Sr2Pb4I5Br7 (Pm)

This crystal was derived from CaPb2Br6 (R-3m; itself a constructed crystal) by replacing Ca by Sr, then replacing 41.7% of the Br by I in an ordered pattern.

rVV10: plane-wave DFT (our DFT code), gave the structure
HSE06: hybrid DFT (our DFT code), at the rVV10 geometry

Computing times, on virtual CPUs of a shared AMD EPYC server
Method | k-points | One run
rVV10 (our DFT code) | 5×3×1 | 63 s on 2 CPUs
r2SCAN+rVV10 (our DFT code) | 5×3×1 | 34 s on 2 CPUs
TASK (VASP) | 5×3×1 | not given
DD-r2SCANH (our DFT code) | 3×2×1 | 2.2 min on 2 CPUs
HSE06 (our DFT code) | 4×2×1 | 2.2 min on 2 CPUs
One run is the wall time to compute the 18-atom cell from scratch, at fixed geometry with those k-points, plus any analysis of its bands, orbitals and charges, which differs between methods. One run of DD-r2SCANH (our DFT code) leaves out the run for its permittivity. Semilocal runs correct the energies, forces and stresses of HSE06 (our DFT code) for a coarse k-mesh, and a single run's time leaves them out.

Spin-orbit coupling is left out of the properties listed below, though the crystal holds I and Pb. The formation energy's elemental references include the Br2 molecule and the I2 molecule. The HSE06 k-mesh is coarse, which can put its gap about 0.05 eV off. The geometry comes from the rVV10 functional, which tends to make lattice constants too large, by up to about 3%.

The crystal is monoclinic (Pm). Its primitive cell in POSCAR format:
Sr2Pb4I5Br7
1.0
-2.29 -3.9664 0
-6.8689 3.9657 -0.0061
2.2757 -1.3139 -19.274
Sr I Br Pb
2 5 7 4
Direct
0 0.9964 0.9867
0.5 0.4978 0.9929
0 0.928 0.7628
0 0.8088 0.4307
0.5 0.3107 0.4293
0 0.7027 0.0909
0.5 0.1909 0.0891
0.5 0.4097 0.7534
0 0.0819 0.2464
0.5 0.5828 0.2454
0 0.1994 0.5796
0.5 0.6882 0.5845
0 0.3113 0.91
0.5 0.7965 0.9087
0.5 0.0579 0.6624
0 0.5507 0.669
0.5 0.943 0.3297
0 0.4434 0.3286

At 0 K, r2SCAN+rVV10 in our DFT code finds no imaginary vibration at the zone centre. Its rVV10 energy of mixing from SrPb2Br6 and SrPb2I6 in the R-3m structure is +7 meV/atom.

Method | Band gap (eV) | Formation energy (eV/atom) | Volume per atom (Å³)
rVV10 | 2.05 | −1.477 | 38.90
HSE06 | 3.09 | n/a | n/a

In rVV10 the gap is direct in this ordered cell; the valence edge is mainly I p and Br p; the conduction edge is mainly Pb p.